Relaxed structures from a DFT study of NO adsorbed on bare C54-TiSi2(001)

They can include metastable forms and reference structures, such as a clean host or a free molecule. Learned potentials proposed many of the starting structures, and made any amorphous part.

A slab (NOSi64Ti32), relaxed in optB88-vdW with the first 48 atoms held:
98
Lattice="12.6778 0 0 -1.7814 12.6219 0 0 0 23.2392" pbc="T T F"
Si 5.014 0.257 5.052
Ti 2.265 0.789 5.052
Si 12.195 1.321 5.052
Si 9.545 1.835 5.052
Ti 6.797 2.366 5.052
Si 4.05 2.899 5.052
Si 1.398 3.412 5.052
Ti 11.329 3.945 5.052
Si 8.581 4.476 5.052
Si 5.93 4.99 5.052
Ti 3.183 5.522 5.052
Si 0.434 6.054 5.052
Si 10.462 6.568 5.052
Ti 7.714 7.1 5.052
Si 4.966 7.632 5.052
Si 2.316 8.146 5.052
Ti -0.433 8.677 5.052
Si 9.498 9.21 5.052
Si 6.847 9.723 5.052
Ti 4.099 10.256 5.052
Si 1.351 10.787 5.052
Si -1.299 11.3 5.052
Ti 8.631 11.833 5.052
Si 5.883 12.365 5.052
Ti 0 0 7.201
Si 9.93 0.532 7.201
Si 7.279 1.046 7.201
Ti 4.532 1.578 7.201
Si 1.783 2.11 7.201
Si 11.811 2.623 7.201
Ti 9.063 3.156 7.201
Si 6.315 3.688 7.201
Si 3.665 4.201 7.201
Ti 0.916 4.733 7.201
Si 10.847 5.265 7.201
Si 8.196 5.779 7.201
Ti 5.448 6.311 7.201
Si 2.701 6.843 7.201
Si 0.049 7.357 7.201
Ti 9.98 7.889 7.201
Si 7.231 8.421 7.201
Si 4.581 8.934 7.201
Ti 1.834 9.466 7.201
Si -0.914 9.999 7.201
Si 9.113 10.512 7.201
Ti 6.364 11.045 7.201
Si 3.617 11.576 7.201
Si 0.966 12.089 7.201
Si 0.882 1.071 9.349
Si 9.968 4.233 9.344
Si 1.86 5.727 9.347
Ti 11.779 6.305 9.335
Si 0.928 8.376 9.345
Ti 8.199 9.479 9.349
Si 5.431 10.031 9.335
Ti 6.32 0.008 9.393
Si 3.573 0.562 9.357
Ti 10.855 1.567 9.442
Si 8.136 2.128 9.355
Si 5.447 2.62 9.367
Ti 2.725 3.146 9.354
Si -0.058 3.745 9.372
Ti 7.251 4.744 9.432
Si 4.588 5.256 9.365
Si 9.079 6.875 9.389
Si 6.364 7.388 9.35
Ti 3.653 7.894 9.436
Si 10.943 8.873 9.384
Si 2.763 10.489 9.367
Ti 0.04 11.036 9.44
Si 9.999 11.539 9.352
Si 7.298 12.047 9.353
Ti 8.624 0.767 11.435
Si 4.201 6.501 11.447
Ti 2.229 11.85 11.441
Si 11.372 0.015 11.511
Si 5.733 1.409 11.513
Si 3.136 1.762 11.545
Ti 0.321 2.404 11.465
Si 10.271 3.072 11.479
Si 7.673 3.226 11.503
Ti 4.769 3.898 11.478
Si 2.032 4.381 11.492
Ti 9.57 5.555 11.493
Si 7.134 6.46 11.484
Ti 1.537 7.026 11.469
Ti 5.889 8.74 11.458
Si 3.075 9.382 11.548
Si 0.523 9.454 11.5
Ti 10.492 10.181 11.481
Si 7.658 10.814 11.549
Si 5.07 11.218 11.486
Si -0.533 12.585 11.5
Si -0.374 5.167 11.63
Si 11.449 7.493 11.623
Si 8.513 8.51 11.768
N 3.241 5.345 12.331
O 5.628 6.782 12.41

A slab (NOSi64Ti32), relaxed in RPBE with the first 48 atoms held:
98
Lattice="12.7079 0 0 -1.7856 12.6519 0 0 0 23.2944" pbc="T T F"
Si 5.026 0.257 5.064
Ti 2.271 0.791 5.064
Si 12.225 1.324 5.064
Si 9.568 1.839 5.064
Ti 6.813 2.372 5.064
Si 4.059 2.906 5.064
Si 1.402 3.42 5.064
Ti 11.355 3.954 5.064
Si 8.602 4.487 5.064
Si 5.944 5.002 5.064
Ti 3.19 5.535 5.064
Si 0.435 6.069 5.064
Si 10.486 6.583 5.064
Ti 7.733 7.117 5.064
Si 4.978 7.65 5.064
Si 2.321 8.165 5.064
Ti -0.433 8.698 5.064
Si 9.52 9.232 5.064
Si 6.863 9.746 5.064
Ti 4.109 10.28 5.064
Si 1.354 10.813 5.064
Si -1.302 11.327 5.064
Ti 8.651 11.861 5.064
Si 5.896 12.395 5.064
Ti 0 0 7.218
Si 9.954 0.534 7.218
Si 7.296 1.048 7.218
Ti 4.542 1.582 7.218
Si 1.788 2.115 7.218
Si 11.839 2.629 7.218
Ti 9.085 3.163 7.218
Si 6.33 3.697 7.218
Si 3.673 4.211 7.218
Ti 0.919 4.744 7.218
Si 10.872 5.278 7.218
Si 8.216 5.792 7.218
Ti 5.461 6.326 7.218
Si 2.707 6.86 7.218
Si 0.05 7.374 7.218
Ti 10.003 7.908 7.218
Si 7.249 8.441 7.218
Si 4.592 8.955 7.218
Ti 1.838 9.489 7.218
Si -0.917 10.023 7.218
Si 9.134 10.537 7.218
Ti 6.38 11.071 7.218
Si 3.626 11.604 7.218
Si 0.968 12.118 7.218
Ti 6.341 0.007 9.414
Si 3.582 0.558 9.392
Si 0.901 1.07 9.375
Si 8.155 2.118 9.384
Si 5.471 2.623 9.395
Ti 2.732 3.153 9.379
Si -0.057 3.748 9.41
Si 9.999 4.243 9.37
Si 4.58 5.265 9.39
Si 1.869 5.748 9.384
Ti 11.806 6.322 9.361
Si 9.082 6.9 9.428
Si 6.385 7.406 9.376
Si 0.922 8.395 9.373
Si 10.979 8.906 9.409
Ti 8.215 9.502 9.354
Si 5.441 10.052 9.371
Si 2.779 10.523 9.39
Si 10.016 11.569 9.375
Si 7.325 12.077 9.395
Ti 10.886 1.573 9.453
Ti 7.268 4.753 9.463
Ti 3.663 7.909 9.461
Ti 0.041 11.059 9.455
Si 11.384 0.035 11.528
Ti 8.655 0.761 11.506
Si 5.74 1.397 11.549
Ti 0.345 2.395 11.522
Si 10.33 3.077 11.503
Si 7.703 3.223 11.533
Ti 4.803 3.908 11.521
Si 2.051 4.388 11.534
Ti 9.578 5.565 11.548
Si 7.099 6.407 11.512
Si 4.2 6.52 11.496
Ti 1.506 7.045 11.525
Ti 5.934 8.756 11.509
Si 0.539 9.504 11.528
Ti 10.519 10.224 11.536
Si 5.113 11.26 11.521
Ti 2.244 11.873 11.502
Si -0.537 12.581 11.519
Si 3.132 1.77 11.572
Si -0.398 5.134 11.627
Si 11.426 7.548 11.606
Si 3.116 9.398 11.558
Si 7.732 10.779 11.571
Si 8.631 8.378 11.661
N 3.251 5.356 12.412
O 5.635 6.811 12.492
